Relaxed structures from a DFT study of these cases:
- HfCl4 adsorbed on a full inhibitor layer of 2,2,6,6-tetramethyl-3,5-heptanedione (enol) (bound by Hthd → C11H19O2* + ½ H2; 1.9 per nm²) on bare Ru(0001)
- the reaction HfCl4 → HfCl3* + Cl* at a full inhibitor layer of 2,2,6,6-tetramethyl-3,5-heptanedione (enol) (bound by Hthd → C11H19O2* + ½ H2; 1.9 per nm²) on bare Ru(0001)
- HfCl4 adsorbed on a full inhibitor layer of 2,2,6,6-tetramethyl-3,5-heptanedione (enol) (bound by Hthd → C11H19O2* + ½ H2; 1.9 per nm²), less one molecule per cell, on bare Ru(0001)
- the reaction HfCl4 → HfCl3* + Cl* at a full inhibitor layer of 2,2,6,6-tetramethyl-3,5-heptanedione (enol) (bound by Hthd → C11H19O2* + ½ H2; 1.9 per nm²), less one molecule per cell, on bare Ru(0001)

They can include metastable forms and reference structures, such as a clean host or a free molecule. Learned potentials proposed many of the starting structures, and made any amorphous part.

A slab (C33H57O6Ru100), relaxed in r2SCAN+rVV10 with the first 50 atoms held:
196
Lattice="13.485 0 0 -6.7425 11.6784 0 0 0 25" pbc="T T F"
Ru 0 1.557 6
Ru 2.697 1.557 6
Ru 5.394 1.557 6
Ru 8.091 1.557 6
Ru 10.788 1.557 6
Ru -1.349 3.893 6
Ru 1.348 3.893 6
Ru 4.045 3.893 6
Ru 6.742 3.893 6
Ru 9.439 3.893 6
Ru -2.697 6.229 6
Ru 0 6.229 6
Ru 2.697 6.229 6
Ru 5.394 6.229 6
Ru 8.091 6.229 6
Ru -4.046 8.564 6
Ru -1.349 8.564 6
Ru 1.348 8.564 6
Ru 4.045 8.564 6
Ru 6.742 8.564 6
Ru -5.394 10.9 6
Ru -2.697 10.9 6
Ru 0 10.9 6
Ru 2.697 10.9 6
Ru 5.394 10.9 6
Ru 1.348 0.779 8.126
Ru 4.045 0.779 8.126
Ru 6.742 0.779 8.126
Ru 9.439 0.779 8.126
Ru 12.136 0.779 8.126
Ru 0 3.114 8.126
Ru 2.697 3.114 8.126
Ru 5.394 3.114 8.126
Ru 8.091 3.114 8.126
Ru 10.788 3.114 8.126
Ru -1.349 5.45 8.126
Ru 1.348 5.45 8.126
Ru 4.045 5.45 8.126
Ru 6.742 5.45 8.126
Ru 9.439 5.45 8.126
Ru -2.697 7.786 8.126
Ru 0 7.786 8.126
Ru 2.697 7.786 8.126
Ru 5.394 7.786 8.126
Ru 8.091 7.786 8.126
Ru -4.046 10.121 8.126
Ru -1.349 10.121 8.126
Ru 1.348 10.121 8.126
Ru 4.045 10.121 8.126
Ru 6.742 10.121 8.126
Ru 5.384 1.553 10.248
Ru 4.039 3.891 10.242
Ru 9.444 3.895 10.25
Ru -2.684 6.231 10.245
Ru -0.005 6.226 10.242
Ru 2.7 6.23 10.245
Ru 5.4 6.234 10.244
Ru -1.351 8.55 10.244
Ru 1.349 8.571 10.239
Ru 4.046 8.558 10.211
Ru 6.736 8.563 10.242
Ru 2.696 10.896 10.248
Ru 10.805 1.546 10.281
Ru -0.013 1.555 10.284
Ru 2.699 1.552 10.258
Ru 8.08 1.555 10.252
Ru -1.348 3.907 10.268
Ru 1.332 3.885 10.257
Ru 6.746 3.898 10.251
Ru 8.099 6.23 10.266
Ru -4.039 8.574 10.258
Ru -5.381 10.909 10.256
Ru -2.692 10.909 10.255
Ru -0.008 10.912 10.26
Ru 5.393 10.898 10.268
Ru 1.357 0.782 12.293
Ru 6.684 0.807 12.327
Ru 9.393 0.775 12.29
Ru 2.689 3.122 12.272
Ru 10.783 3.097 12.303
Ru 5.378 3.15 12.273
Ru 8.089 3.155 12.273
Ru 1.377 5.464 12.273
Ru 4.056 5.471 12.264
Ru 6.763 5.465 12.28
Ru 9.424 5.472 12.293
Ru -2.709 7.782 12.296
Ru -0.012 7.785 12.274
Ru 2.683 7.778 12.263
Ru 5.366 7.765 12.311
Ru 8.114 7.762 12.286
Ru -4.023 10.119 12.291
Ru -1.317 10.082 12.328
Ru 1.346 10.068 12.275
Ru 6.811 10.096 12.313
Ru 12.127 0.699 12.391
Ru 0.007 3.142 12.354
Ru 4.044 10.09 12.396
Ru 4 0.834 12.501
Ru -1.331 5.462 12.53
H 8.5 0.354 14.053
O 6.189 1.082 14.316
C 4.619 9.261 14.322
O 11.79 0.061 14.383
O 10.694 3.036 14.394
O -0.072 3.592 14.355
H 1.955 6.51 14.405
O 6.941 9.636 14.421
C 4.192 10.734 14.416
C 3.904 0.157 14.533
C 4.887 1.302 14.485
H 4.541 4.258 14.451
C -0.48 4.84 14.541
H 1.577 9.593 14.479
O -1.318 10.038 14.474
H 2.158 4.745 14.617
C -1.931 5.194 14.601
H 6.192 3.616 14.675
H 3.854 8.627 14.742
C 5.932 8.987 14.83
H 9.785 1.375 14.871
H 2.985 0.446 15.021
C 9.085 0.556 14.994
H 2.54 2.708 14.992
C 10.732 4.109 15.041
H 6.633 6.257 14.957
H -0.196 7.607 15.018
C 5.211 3.735 15.148
C 1.837 5.668 15.108
H -2.104 6.128 15.11
C -2.254 10.637 15.057
H 8.151 4.653 15.231
H 8.005 7.333 15.192
H -4.228 8.928 15.313
H -2.68 8.088 15.443
C 3.029 10.955 15.414
H 8.348 2.921 15.461
C 1.973 9.862 15.478
C 4.624 2.395 15.564
C 0.399 5.585 15.585
H 8.286 0.838 15.682
H 4.4 6.792 15.667
C 7.1 6.95 15.664
C 3.151 2.602 15.899
C 8.476 3.89 15.94
H 2.521 5.855 15.939
C -0.06 6.994 15.92
H 2.329 8.937 15.934
H 5.345 4.391 16.014
C 6.117 8.058 16.036
C -3.383 8.729 15.977
H 1.12 10.219 16.058
C 9.936 4.125 16.347
C -2.717 10.044 16.388
H 2.725 1.793 16.491
H 3.044 3.519 16.48
H 9.673 6.264 16.482
H -0.986 7.006 16.492
C 4.833 7.368 16.487
H 0.702 7.476 16.537
H 6.463 1.958 16.642
H 7.374 6.398 16.564
H -4.639 11.077 16.562
H 10.403 2.038 16.715
H 0.677 3.709 16.662
H -0.733 9.244 16.744
H 11.244 0.107 16.789
C 5.389 1.94 16.82
H 7.831 3.936 16.822
C 3.641 11.116 16.815
C 0.349 4.728 16.862
H 4.085 8.064 16.868
H -3.748 8.217 16.868
H 7.631 9.349 16.889
H 5.115 0.928 17.11
C 10.022 5.443 17.101
C 10.418 2.983 17.247
C 6.693 8.894 17.186
H 3.966 10.149 17.201
C -3.749 10.867 17.158
H -0.664 4.69 17.262
H 5.074 6.669 17.293
C -1.51 9.77 17.29
H -2.452 5.668 17.44
H 3.398 0.129 17.524
H 6.011 9.689 17.487
H 2.898 11.518 17.509
H 11.433 3.154 17.607
H 0.994 5.171 17.626
H 5.157 2.611 17.652
H -1.087 10.697 17.683
H 9.38 5.393 17.984
H 6.873 8.247 18.049
H -4.067 10.291 18.031
H 9.755 2.907 18.114
H -1.821 9.154 18.138

A slab (C33Cl4H57HfO6Ru100), relaxed in r2SCAN+rVV10 with the first 50 atoms held:
201
Lattice="13.485 0 0 -6.7425 11.6784 0 0 0 30" pbc="T T F"
Ru 0 1.557 6
Ru 2.697 1.557 6
Ru 5.394 1.557 6
Ru 8.091 1.557 6
Ru 10.788 1.557 6
Ru -1.349 3.893 6
Ru 1.348 3.893 6
Ru 4.045 3.893 6
Ru 6.742 3.893 6
Ru 9.439 3.893 6
Ru -2.697 6.229 6
Ru 0 6.229 6
Ru 2.697 6.229 6
Ru 5.394 6.229 6
Ru 8.091 6.229 6
Ru -4.046 8.564 6
Ru -1.349 8.564 6
Ru 1.348 8.564 6
Ru 4.045 8.564 6
Ru 6.742 8.564 6
Ru -5.394 10.9 6
Ru -2.697 10.9 6
Ru 0 10.9 6
Ru 2.697 10.9 6
Ru 5.394 10.9 6
Ru 1.348 0.779 8.126
Ru 4.045 0.779 8.126
Ru 6.742 0.779 8.126
Ru 9.439 0.779 8.126
Ru 12.136 0.779 8.126
Ru 0 3.114 8.126
Ru 2.697 3.114 8.126
Ru 5.394 3.114 8.126
Ru 8.091 3.114 8.126
Ru 10.788 3.114 8.126
Ru -1.349 5.45 8.126
Ru 1.348 5.45 8.126
Ru 4.045 5.45 8.126
Ru 6.742 5.45 8.126
Ru 9.439 5.45 8.126
Ru -2.697 7.786 8.126
Ru 0 7.786 8.126
Ru 2.697 7.786 8.126
Ru 5.394 7.786 8.126
Ru 8.091 7.786 8.126
Ru -4.046 10.121 8.126
Ru -1.349 10.121 8.126
Ru 1.348 10.121 8.126
Ru 4.045 10.121 8.126
Ru 6.742 10.121 8.126
Ru -0.008 1.568 10.247
Ru 2.7 1.569 10.247
Ru -2.697 6.23 10.249
Ru -0.001 6.224 10.243
Ru 2.699 6.223 10.245
Ru 5.39 6.229 10.223
Ru 8.083 6.235 10.245
Ru 1.338 8.568 10.248
Ru 4.05 8.572 10.232
Ru -5.388 10.889 10.244
Ru 5.408 1.564 10.257
Ru 8.095 1.558 10.26
Ru 10.778 1.569 10.257
Ru -1.348 3.888 10.273
Ru 1.343 3.894 10.259
Ru 4.053 3.889 10.256
Ru 6.737 3.892 10.265
Ru 9.441 3.897 10.265
Ru -4.045 8.565 10.263
Ru -1.346 8.564 10.251
Ru 6.747 8.56 10.258
Ru -2.677 10.884 10.262
Ru -0.007 10.9 10.273
Ru 2.689 10.911 10.257
Ru 5.382 10.892 10.251
Ru 12.114 0.732 12.286
Ru 1.38 0.788 12.255
Ru 4.032 0.798 12.28
Ru 6.753 0.792 12.343
Ru 9.452 0.778 12.287
Ru -0.003 3.134 12.343
Ru 5.376 3.143 12.299
Ru 8.087 3.124 12.291
Ru 2.727 3.163 12.297
Ru -1.349 5.486 12.286
Ru 1.362 5.462 12.273
Ru 4.052 5.459 12.291
Ru 6.729 5.466 12.326
Ru 9.465 5.476 12.276
Ru -0.019 7.746 12.28
Ru -2.69 7.777 12.292
Ru 2.713 7.764 12.287
Ru 5.322 7.796 12.325
Ru 8.106 7.762 12.346
Ru -4.022 10.119 12.313
Ru 1.371 10.117 12.318
Ru 4.041 10.099 12.289
Ru 6.725 10.145 12.334
Ru 10.78 3.133 12.352
Ru -1.309 10.098 12.421
Cl 2.787 0.011 14.206
Cl 6.29 11.441 14.345
O 0.051 2.951 14.392
O 10.652 3.058 14.421
Cl 7.502 6.535 14.412
H 1.481 6.947 14.376
O 1.332 10.085 14.405
O 6.613 0.812 14.455
H 8.34 4.015 14.627
H 2.475 3.144 14.72
H -1.091 6.958 14.702
C 0.222 9.547 14.741
C -1.029 10.302 14.689
Hf 5.979 8.603 14.817
H 2.003 4.824 14.982
C 5.911 0.013 15.11
H 2.466 8.178 15.195
H -1.847 9.803 15.196
H -3.429 5.948 15.339
C 1.607 7.515 15.311
H 10.54 0.274 15.465
C 2.28 3.9 15.494
H 3.964 1.911 15.583
H 8.301 2.537 15.575
C -0.118 3.337 15.586
C 10.872 3.501 15.584
C 0.344 8.302 15.647
C 8.378 3.622 15.651
C -0.886 7.408 15.68
H 5.581 2.593 15.751
O 4.507 9.653 15.761
H 3.216 4.074 16.021
H -1.785 7.941 15.998
H 2.231 11.393 16.024
H 1.832 6.796 16.1
H 1.512 1.289 16.18
C 4.839 1.948 16.223
C -1.351 3.607 16.178
H 7.504 4.006 16.179
C 9.892 0.205 16.34
C 9.844 5.574 16.344
O 5.325 7.228 16.276
Cl 7.815 9.241 16.268
C 1.163 3.433 16.428
C 9.66 4.046 16.359
H -0.722 6.59 16.385
C 5.401 0.547 16.461
H -3.289 11.215 16.569
H 9.66 1.216 16.66
H 8.942 6.072 16.703
H 12.569 0.176 16.892
H 5.709 4.967 16.915
H 7.348 1.381 16.967
C 1.444 2.028 16.981
H -2.811 5.856 16.992
C 4.223 9.75 17.013
C 0.566 8.871 17.061
H 1.433 9.531 17.068
H 4.554 2.387 17.18
H -1.332 3.957 17.198
C -2.383 11.348 17.157
H 0.747 5.394 17.309
C 6.617 0.699 17.393
H -0.306 9.411 17.425
H -1.998 10.359 17.405
H 2.382 2.024 17.537
C 4.937 7.459 17.477
C 3.847 11.139 17.48
C 1.049 4.392 17.616
H 0.36 11.428 17.598
H 0.646 1.724 17.661
H 4.147 4.714 17.69
H 0.765 8.042 17.746
C 11.934 0.16 17.776
C 9.587 3.619 17.832
C 5.185 4.997 17.869
C 4.375 8.674 17.88
H 9.406 2.551 17.952
H 4.077 0.15 18.097
H 11.731 1.195 18.067
H 2.021 4.468 18.109
H 7.384 6.624 18.07
H 6.269 1.115 18.343
H 8.754 4.148 18.304
H 10.491 3.876 18.386
H 0.34 4.032 18.364
H 5.627 4.256 18.539
C 5.261 6.382 18.505
H 5.732 11.34 18.583
H 2.118 10.537 18.697
C 3.02 11.145 18.769
C 6.715 6.668 18.93
H 4.091 8.799 18.911
H 9.459 0.49 18.995
H 3.295 6.378 19.446
H 6.81 7.658 19.378
H 3.604 10.786 19.618
H 7.03 5.919 19.662
C 4.348 6.427 19.732
H 4.503 7.324 20.333
H 4.566 5.568 20.37

A slab (C22Cl4H38HfO4Ru100), relaxed in r2SCAN+rVV10 with the first 50 atoms held:
169
Lattice="13.485 0 0 -6.7425 11.6784 0 0 0 25" pbc="T T F"
Ru 0 1.557 6
Ru 2.697 1.557 6
Ru 5.394 1.557 6
Ru 8.091 1.557 6
Ru 10.788 1.557 6
Ru -1.349 3.893 6
Ru 1.348 3.893 6
Ru 4.045 3.893 6
Ru 6.742 3.893 6
Ru 9.439 3.893 6
Ru -2.697 6.229 6
Ru 0 6.229 6
Ru 2.697 6.229 6
Ru 5.394 6.229 6
Ru 8.091 6.229 6
Ru -4.046 8.564 6
Ru -1.349 8.564 6
Ru 1.348 8.564 6
Ru 4.045 8.564 6
Ru 6.742 8.564 6
Ru -5.394 10.9 6
Ru -2.697 10.9 6
Ru 0 10.9 6
Ru 2.697 10.9 6
Ru 5.394 10.9 6
Ru 1.348 0.779 8.126
Ru 4.045 0.779 8.126
Ru 6.742 0.779 8.126
Ru 9.439 0.779 8.126
Ru 12.136 0.779 8.126
Ru 0 3.114 8.126
Ru 2.697 3.114 8.126
Ru 5.394 3.114 8.126
Ru 8.091 3.114 8.126
Ru 10.788 3.114 8.126
Ru -1.349 5.45 8.126
Ru 1.348 5.45 8.126
Ru 4.045 5.45 8.126
Ru 6.742 5.45 8.126
Ru 9.439 5.45 8.126
Ru -2.697 7.786 8.126
Ru 0 7.786 8.126
Ru 2.697 7.786 8.126
Ru 5.394 7.786 8.126
Ru 8.091 7.786 8.126
Ru -4.046 10.121 8.126
Ru -1.349 10.121 8.126
Ru 1.348 10.121 8.126
Ru 4.045 10.121 8.126
Ru 6.742 10.121 8.126
Ru 5.386 1.547 10.238
Ru 8.098 1.555 10.245
Ru 1.343 3.902 10.246
Ru 6.738 3.888 10.248
Ru -2.695 6.237 10.246
Ru 2.701 6.241 10.21
Ru 5.4 6.231 10.242
Ru -4.04 8.558 10.248
Ru 6.745 8.565 10.237
Ru 2.698 1.55 10.265
Ru -0.002 1.559 10.267
Ru 10.791 1.553 10.257
Ru -1.34 3.898 10.281
Ru 4.047 3.887 10.256
Ru 9.442 3.897 10.254
Ru -0.003 6.223 10.266
Ru 8.091 6.222 10.253
Ru -1.342 8.57 10.268
Ru 1.351 8.558 10.259
Ru 4.052 8.574 10.261
Ru -5.395 10.907 10.267
Ru -2.691 10.909 10.272
Ru -0.009 10.899 10.261
Ru 2.696 10.9 10.263
Ru 5.385 10.896 10.261
Ru 1.368 0.783 12.286
Ru 6.795 0.8 12.307
Ru 9.421 0.774 12.274
Ru 12.162 0.762 12.315
Ru 5.373 3.139 12.275
Ru 8.111 3.138 12.275
Ru 10.77 3.102 12.289
Ru 2.705 3.156 12.289
Ru 6.732 5.446 12.287
Ru 1.431 5.46 12.307
Ru 4.045 5.45 12.293
Ru 9.401 5.47 12.289
Ru 5.399 7.729 12.278
Ru 8.091 7.731 12.269
Ru -2.727 7.773 12.279
Ru 2.714 7.766 12.295
Ru -4.06 10.095 12.293
Ru 1.371 10.124 12.283
Ru 6.736 10.089 12.309
Ru -1.338 10.174 12.336
Ru 4.002 0.8 12.44
Ru 0.034 3.122 12.357
Ru -1.414 5.443 12.355
Ru 0.023 7.81 12.365
Ru 4.034 10.116 12.384
H -4.574 9.538 14.14
O 6.758 1.551 14.326
O 12.311 0.579 14.386
O 6.585 9.657 14.394
O -1.355 10.648 14.365
H 9.301 2.24 14.523
C 4.43 1.196 14.588
C 4.29 10.257 14.632
C -2.372 11.425 14.616
H 11.062 2.593 14.696
Hf 0.406 5.557 14.66
H -2.951 8.846 14.673
C 11.251 0.002 14.786
H 1.606 0.265 14.823
Cl 0.369 3.061 14.802
Cl -2.06 5.542 14.762
H 6.189 6.653 14.776
Cl 0.267 8.047 14.809
C 5.666 1.892 14.862
H 4.741 4.606 14.938
C 5.438 9.401 14.86
H 3.567 1.66 15.044
H 3.686 7.189 15.031
C -3.828 9.428 14.969
H 7.29 4.126 15.078
H 3.382 9.903 15.097
C 10.16 2.229 15.206
H 1.726 11.598 15.291
C -3.433 10.779 15.535
H 7.398 7.64 15.598
C 6.397 7.221 15.691
H -4.396 8.843 15.697
C 10.402 0.824 15.762
H 3.587 3.543 15.753
C 4.582 3.982 15.823
C -4.678 11.627 15.77
C 5.339 8.297 15.918
C 5.694 2.941 15.976
H 9.949 2.937 16.011
C 7.05 3.632 16.026
C 3.964 7.643 15.989
C 9.088 0.158 16.16
H 7.84 2.919 16.245
H 3.17 8.329 16.288
H -5.432 11.037 16.295
H 2.266 0.839 16.369
H 6.384 6.524 16.529
H 4.583 4.627 16.704
H 3.987 6.847 16.732
H -1.862 9.849 16.721
H 2.512 10.924 16.738
H 8.517 0.841 16.793
H 12.207 1.547 16.75
H 7.041 4.388 16.814
Cl 1.533 5.512 16.767
C -2.719 10.507 16.875
C 11.31 0.983 17.005
C 5.468 2.195 17.307
C 5.622 8.989 17.267
H 6.577 9.519 17.255
H -2.374 11.427 17.341
H 11.607 0.02 17.418
H 6.155 1.353 17.42
H 4.444 1.829 17.382
H 4.827 9.69 17.523
H -3.419 10.021 17.559
H 10.754 1.526 17.773
H 5.66 8.227 18.049
H 5.637 2.891 18.132

A slab (C22Cl4H38HfO4Ru100), relaxed in r2SCAN+rVV10 with the first 50 atoms held:
169
Lattice="13.485 0 0 -6.7425 11.6784 0 0 0 25" pbc="T T F"
Ru 0 1.557 6
Ru 2.697 1.557 6
Ru 5.394 1.557 6
Ru 8.091 1.557 6
Ru 10.788 1.557 6
Ru -1.349 3.893 6
Ru 1.348 3.893 6
Ru 4.045 3.893 6
Ru 6.742 3.893 6
Ru 9.439 3.893 6
Ru -2.697 6.229 6
Ru 0 6.229 6
Ru 2.697 6.229 6
Ru 5.394 6.229 6
Ru 8.091 6.229 6
Ru -4.046 8.564 6
Ru -1.349 8.564 6
Ru 1.348 8.564 6
Ru 4.045 8.564 6
Ru 6.742 8.564 6
Ru -5.394 10.9 6
Ru -2.697 10.9 6
Ru 0 10.9 6
Ru 2.697 10.9 6
Ru 5.394 10.9 6
Ru 1.348 0.779 8.126
Ru 4.045 0.779 8.126
Ru 6.742 0.779 8.126
Ru 9.439 0.779 8.126
Ru 12.136 0.779 8.126
Ru 0 3.114 8.126
Ru 2.697 3.114 8.126
Ru 5.394 3.114 8.126
Ru 8.091 3.114 8.126
Ru 10.788 3.114 8.126
Ru -1.349 5.45 8.126
Ru 1.348 5.45 8.126
Ru 4.045 5.45 8.126
Ru 6.742 5.45 8.126
Ru 9.439 5.45 8.126
Ru -2.697 7.786 8.126
Ru 0 7.786 8.126
Ru 2.697 7.786 8.126
Ru 5.394 7.786 8.126
Ru 8.091 7.786 8.126
Ru -4.046 10.121 8.126
Ru -1.349 10.121 8.126
Ru 1.348 10.121 8.126
Ru 4.045 10.121 8.126
Ru 6.742 10.121 8.126
Ru 1.341 3.899 10.243
Ru 6.741 3.888 10.242
Ru 9.441 3.893 10.247
Ru -2.7 6.236 10.245
Ru 2.7 6.236 10.202
Ru 5.399 6.231 10.237
Ru 8.09 6.226 10.25
Ru 6.743 8.567 10.25
Ru -0.006 1.555 10.265
Ru 2.693 1.554 10.257
Ru 5.393 1.555 10.253
Ru 8.087 1.554 10.254
Ru 10.792 1.555 10.259
Ru -1.339 3.898 10.27
Ru 4.045 3.887 10.253
Ru -0.007 6.224 10.264
Ru -4.04 8.567 10.251
Ru -1.344 8.56 10.265
Ru 1.347 8.56 10.255
Ru 4.056 8.567 10.26
Ru -5.394 10.903 10.267
Ru -2.691 10.912 10.268
Ru -0.002 10.901 10.261
Ru 2.698 10.896 10.264
Ru 5.387 10.893 10.266
Ru 1.361 0.771 12.285
Ru 6.75 0.782 12.338
Ru 9.408 0.794 12.279
Ru 12.134 0.765 12.32
Ru 8.119 3.133 12.276
Ru 10.754 3.106 12.281
Ru 2.712 3.152 12.292
Ru 5.373 3.16 12.283
Ru 1.43 5.446 12.298
Ru 4.043 5.45 12.288
Ru 6.737 5.443 12.279
Ru 9.392 5.464 12.289
Ru 5.389 7.732 12.282
Ru -2.737 7.78 12.286
Ru 2.709 7.763 12.287
Ru 8.11 7.765 12.28
Ru -4.062 10.115 12.282
Ru -1.352 10.125 12.319
Ru 1.373 10.117 12.284
Ru 6.75 10.105 12.343
Ru 4.025 0.802 12.393
Ru 0.027 3.113 12.355
Ru -1.418 5.437 12.355
Ru 0.025 7.791 12.358
Ru 4.029 10.109 12.38
O 11.915 0.765 14.398
O 6.528 1.011 14.428
O 6.554 9.922 14.443
O -1.572 10.133 14.404
C 4.168 0.601 14.626
H 6.054 4.241 14.617
H 6.101 6.649 14.596
C 4.19 10.29 14.625
Hf 0.428 5.442 14.66
C 5.375 1.403 14.799
Cl 0.395 2.943 14.787
Cl -2.028 5.428 14.776
Cl 0.361 7.936 14.796
C 5.404 9.502 14.79
C 11.064 0.02 14.945
H 8.928 1.811 14.864
H 3.667 7.25 14.929
H -4.527 9.082 14.896
H 3.627 3.644 14.984
C -2.417 10.874 14.962
H 3.307 1.058 15.091
H 3.331 9.821 15.084
H 10.468 2.633 15.219
H 7.349 3.191 15.212
H 7.384 7.729 15.167
H -2.989 8.257 15.249
C 6.432 7.275 15.435
C 6.386 3.629 15.465
C 9.694 1.981 15.629
C -3.763 8.909 15.661
C 5.338 2.572 15.8
C 5.37 8.316 15.772
C 3.983 3.254 15.945
C 4.02 7.62 15.899
H 1.68 11.215 15.88
H -5.044 11.338 15.94
C 10.285 0.652 16.101
C -3.17 10.239 16.133
H 6.519 4.296 16.319
H 6.589 6.616 16.291
H 3.241 8.247 16.334
H 3.209 2.61 16.364
H 9.223 2.495 16.472
H -4.235 8.395 16.503
H 4.086 4.105 16.62
H 4.128 6.753 16.552
C 2.426 11.443 16.647
C -4.285 11.117 16.696
H 12.089 1.634 16.821
Cl 1.542 5.451 16.775
H -1.354 9.259 16.821
H 2.833 0.379 17.105
H 6.672 1.401 17.078
C 5.716 1.922 17.148
C 5.729 8.955 17.131
H 6.686 9.477 17.078
H 2.802 10.507 17.063
C 11.327 0.952 17.198
C -2.113 9.936 17.213
H 8.662 0.296 17.456
H 4.949 1.217 17.472
H 4.958 9.657 17.451
H -4.774 10.582 17.513
H 11.818 0.047 17.555
H -1.619 10.841 17.57
H 5.794 2.704 17.907
H 5.798 8.166 17.883
H 10.82 1.422 18.044
H -2.606 9.458 18.063

A slab (C22H38O4Ru100), relaxed in r2SCAN+rVV10 with the first 50 atoms held:
164
Lattice="13.485 0 0 -6.7425 11.6784 0 0 0 25" pbc="T T F"
Ru 0 1.557 6
Ru 2.697 1.557 6
Ru 5.394 1.557 6
Ru 8.091 1.557 6
Ru 10.788 1.557 6
Ru -1.349 3.893 6
Ru 1.348 3.893 6
Ru 4.045 3.893 6
Ru 6.742 3.893 6
Ru 9.439 3.893 6
Ru -2.697 6.229 6
Ru 0 6.229 6
Ru 2.697 6.229 6
Ru 5.394 6.229 6
Ru 8.091 6.229 6
Ru -4.046 8.564 6
Ru -1.349 8.564 6
Ru 1.348 8.564 6
Ru 4.045 8.564 6
Ru 6.742 8.564 6
Ru -5.394 10.9 6
Ru -2.697 10.9 6
Ru 0 10.9 6
Ru 2.697 10.9 6
Ru 5.394 10.9 6
Ru 1.348 0.779 8.126
Ru 4.045 0.779 8.126
Ru 6.742 0.779 8.126
Ru 9.439 0.779 8.126
Ru 12.136 0.779 8.126
Ru 0 3.114 8.126
Ru 2.697 3.114 8.126
Ru 5.394 3.114 8.126
Ru 8.091 3.114 8.126
Ru 10.788 3.114 8.126
Ru -1.349 5.45 8.126
Ru 1.348 5.45 8.126
Ru 4.045 5.45 8.126
Ru 6.742 5.45 8.126
Ru 9.439 5.45 8.126
Ru -2.697 7.786 8.126
Ru 0 7.786 8.126
Ru 2.697 7.786 8.126
Ru 5.394 7.786 8.126
Ru 8.091 7.786 8.126
Ru -4.046 10.121 8.126
Ru -1.349 10.121 8.126
Ru 1.348 10.121 8.126
Ru 4.045 10.121 8.126
Ru 6.742 10.121 8.126
Ru -1.35 3.896 10.249
Ru 4.035 3.893 10.249
Ru 9.441 3.892 10.25
Ru 5.391 6.236 10.241
Ru -1.349 8.551 10.24
Ru 1.351 8.571 10.243
Ru 4.043 8.571 10.231
Ru 6.737 8.569 10.243
Ru -2.691 10.907 10.249
Ru -0.009 1.554 10.268
Ru 2.705 1.552 10.273
Ru 5.384 1.558 10.259
Ru 8.081 1.561 10.252
Ru 10.807 1.556 10.262
Ru 1.343 3.889 10.257
Ru 6.744 3.901 10.254
Ru -2.698 6.232 10.252
Ru 0.002 6.227 10.252
Ru 2.693 6.231 10.252
Ru 8.097 6.233 10.255
Ru -4.044 8.571 10.257
Ru -5.388 10.908 10.257
Ru -0.006 10.914 10.257
Ru 2.699 10.903 10.259
Ru 5.389 10.902 10.271
Ru 1.344 0.802 12.298
Ru 6.7 0.786 12.332
Ru 9.418 0.808 12.287
Ru -0.002 3.135 12.305
Ru 2.66 3.132 12.306
Ru 10.804 3.146 12.29
Ru 5.385 3.162 12.293
Ru 8.105 3.157 12.273
Ru 1.349 5.442 12.306
Ru 9.449 5.43 12.305
Ru -1.348 5.452 12.304
Ru 4.016 5.479 12.286
Ru 6.763 5.472 12.279
Ru 5.363 7.747 12.285
Ru -2.7 7.754 12.296
Ru 0.013 7.751 12.283
Ru 2.675 7.762 12.293
Ru 8.107 7.769 12.288
Ru -4.025 10.129 12.294
Ru -1.31 10.068 12.291
Ru 1.359 10.094 12.286
Ru 6.789 10.089 12.322
Ru 12.141 0.755 12.389
Ru 4.034 10.121 12.424
Ru 4.013 0.799 12.505
H 8.767 1.238 14.151
H 5.14 3.956 14.198
O 6.231 0.854 14.327
O 11.941 0.236 14.383
O 6.844 9.513 14.4
O -1.296 9.883 14.38
C 4.932 1.116 14.476
C 4.48 9.562 14.508
H 1.369 10.515 14.451
C 4.23 11.016 14.491
C -2.82 11.674 14.537
H 2.813 3.003 14.695
H 6.452 6.184 14.742
C 5.764 9.002 14.833
H 3.649 9.003 14.908
H 3.017 0.289 15.048
H 10.272 1.878 14.951
H 6.598 3.192 14.961
C -2.269 10.416 14.973
C 9.414 1.218 15.068
C 5.551 3.454 15.112
H 7.797 7.261 15.133
H -3.961 8.339 15.09
H 4.069 6.812 15.339
H -2.314 7.753 15.356
C 1.84 10.592 15.449
C 3.079 11.478 15.432
C 4.702 2.258 15.505
C 6.873 6.833 15.519
C 3.253 2.704 15.659
H 8.734 1.638 15.816
C -3.147 8.288 15.818
H 2.027 9.582 15.815
H 5.491 4.242 15.868
C 5.866 7.913 15.917
H 2.608 1.935 16.089
H 1.072 11.046 16.079
C 4.529 7.241 16.235
C -2.725 9.703 16.244
H 3.205 3.579 16.313
H -4.76 10.467 16.278
H 7.12 6.211 16.385
H -3.491 7.721 16.686
H 3.819 7.928 16.702
H -0.694 9.08 16.699
H 6.272 1.44 16.767
C 3.68 11.5 16.85
H 11.336 0.418 16.871
C 5.232 1.757 16.86
H 4.706 6.429 16.945
C -3.894 10.392 16.939
H 7.402 8.985 17.01
H 4.644 0.919 17.23
C 6.393 8.621 17.178
C -1.518 9.597 17.19
H 3.91 10.487 17.185
H -3.64 11.394 17.286
H 5.764 9.466 17.462
H -1.17 10.581 17.511
H 9.704 0.253 17.551
H 5.176 2.559 17.599
H -4.184 9.808 17.814
H 6.411 7.91 18.007
H -1.809 9.03 18.077
